Relaxed point defects in PdMn3 (Pmmm)

Each is one defect in a periodic cell, named by the atoms that it adds and removes. Nearby atoms may have rearranged, and its site needn't be the most stable one. Unless it was free, the lattice is the bulk crystal's, which may come from another functional.

One Mn vacancy (Mn53Pd18, net moment 4.2 μB), relaxed in r2SCAN:
71
Lattice="-9.0056 -3.4398 0 0 -10.3193 0 6.0037 3.4398 11.4215" pbc="T T T"
Pd -2.999 -10.318 0.037
Pd -8.994 -6.884 0.017
Pd -6.013 -6.874 0.018
Pd -3.042 -6.881 0.027
Pd -2.961 -3.434 0.03
Pd -8.967 -13.686 0.066
Pd -8.968 -10.382 0.064
Pd -6.043 -10.391 0.072
Pd -6.045 -3.37 0.068
Mn -7.502 -8.583 1.439
Mn -4.537 -8.616 1.436
Mn -1.534 -8.586 1.439
Mn -7.506 -5.173 1.437
Mn -1.484 -5.187 1.432
Mn -4.519 -5.129 1.431
Mn -4.469 -1.73 1.444
Mn -1.466 -1.701 1.437
Mn -6.033 -10.385 2.86
Mn -3.002 -10.318 2.875
Mn -6.009 -6.869 2.88
Mn -3.023 -6.875 2.873
Mn 0.035 -6.94 2.858
Mn -6.034 -3.381 2.861
Mn -2.979 -3.442 2.876
Mn 0.006 -3.444 2.881
Mn 0.032 0.07 2.855
Mn -4.524 -8.615 4.312
Mn -1.514 -8.592 4.319
Mn 1.505 -8.602 4.308
Mn -1.484 -5.184 4.312
Mn 1.506 -5.169 4.311
Mn -4.516 -5.132 4.312
Mn -4.489 -1.727 4.327
Mn -1.484 -1.698 4.314
Mn 1.498 -1.704 4.31
Pd -3.005 -10.316 5.734
Pd -3.02 -6.871 5.722
Pd 0.014 -6.889 5.736
Pd 2.999 -6.89 5.745
Pd -2.983 -3.447 5.735
Pd 0.004 -3.439 5.731
Pd 2.991 -3.43 5.73
Pd 0.004 0.013 5.739
Pd 3 0.004 5.748
Mn -4.517 -8.59 7.144
Mn -1.508 -8.589 7.131
Mn -1.496 -5.17 7.149
Mn 1.511 -8.604 7.163
Mn -4.505 -5.16 7.156
Mn 1.499 -5.159 7.154
Mn -4.49 -1.725 7.157
Mn -1.498 -1.716 7.151
Mn 1.497 -1.713 7.159
Mn -3.001 -10.298 8.581
Mn -3.004 -6.889 8.581
Mn 0 -6.897 8.587
Mn 3.005 -6.88 8.599
Mn -2.989 -3.447 8.603
Mn -0.007 -3.437 8.605
Mn 2.976 -3.436 8.61
Mn -0.005 0.019 8.588
Mn 3.025 0.001 8.616
Mn -1.503 -8.595 10.022
Mn 1.513 -8.603 10.05
Mn 4.492 -5.151 10.041
Mn -1.496 -5.191 10.052
Mn 1.468 -5.201 10.061
Mn 4.525 -1.764 10.063
Mn -1.502 -1.687 10.051
Mn 1.476 -1.669 10.064
Mn 4.54 1.761 10.06

One Pd vacancy (Mn54Pd17), relaxed in r2SCAN:
71
Lattice="-9.0056 -3.4398 0 0 -10.3193 0 6.0037 3.4398 11.4215" pbc="T T T"
Pd -6.088 -10.369 0
Pd -2.97 -6.943 0.002
Pd -0.007 -6.93 0.003
Pd -9 -6.829 -0.001
Pd -6.037 -6.817 0
Pd -5.901 -3.458 0.003
Pd -2.919 -3.391 0.001
Mn -7.541 -12.174 1.377
Mn -1.462 -8.724 1.374
Mn -7.527 -8.588 1.396
Mn -4.563 -8.591 1.4
Mn -4.444 -5.17 1.406
Mn -1.482 -5.169 1.399
Mn -7.541 -5.041 1.376
Mn -4.505 -1.719 1.42
Mn -1.465 -1.586 1.37
Mn -6.039 -10.346 2.838
Mn -3.036 -10.305 2.847
Mn -2.978 -6.929 2.837
Mn 0.005 -6.92 2.832
Mn -6.022 -6.835 2.835
Mn -2.973 -3.406 2.841
Mn -0.008 -3.394 2.83
Mn -5.97 -3.458 2.859
Mn 0.003 -0.006 2.94
Mn -4.528 -8.593 4.282
Mn -1.496 -8.618 4.297
Mn 1.509 -8.62 4.302
Mn -4.473 -5.172 4.294
Mn -1.494 -5.16 4.284
Mn 1.483 -5.144 4.278
Mn -4.509 -1.715 4.301
Mn -1.511 -1.701 4.296
Mn 1.509 -1.715 4.302
Pd -3.02 -10.308 5.698
Pd -2.989 -6.897 5.711
Pd -0.005 -6.885 5.705
Pd 2.972 -6.865 5.703
Pd -5.975 -3.455 5.72
Pd -2.998 -3.435 5.718
Pd -0.014 -3.423 5.712
Pd 3.001 -3.44 5.711
Pd 0.017 -0.012 5.725
Mn -4.512 -8.605 7.12
Mn -1.492 -8.619 7.127
Mn 1.506 -8.605 7.121
Mn -4.486 -5.176 7.145
Mn -1.509 -5.159 7.139
Mn 1.47 -5.148 7.129
Mn -4.512 -1.699 7.121
Mn -1.507 -1.702 7.126
Mn 1.525 -1.727 7.141
Mn -3.006 -10.314 8.483
Mn -2.995 -6.926 8.593
Mn -0.03 -6.914 8.582
Mn 2.967 -6.861 8.564
Mn 3.02 -3.485 8.588
Mn -3.008 -3.399 8.591
Mn -0.025 -3.39 8.586
Mn 0.033 -0.015 8.576
Mn 3.036 0.026 8.585
Mn 1.502 -8.601 10.003
Mn 4.538 -5.279 10.047
Mn -1.521 -5.151 10.024
Mn 1.441 -5.15 10.017
Mn 1.56 -1.729 10.023
Mn 4.524 -1.732 10.027
Mn -1.541 -1.596 10.049
Mn 4.538 1.854 10.046
Mn -1.538 -8.734 10.052
Pd 2.898 -6.862 11.42
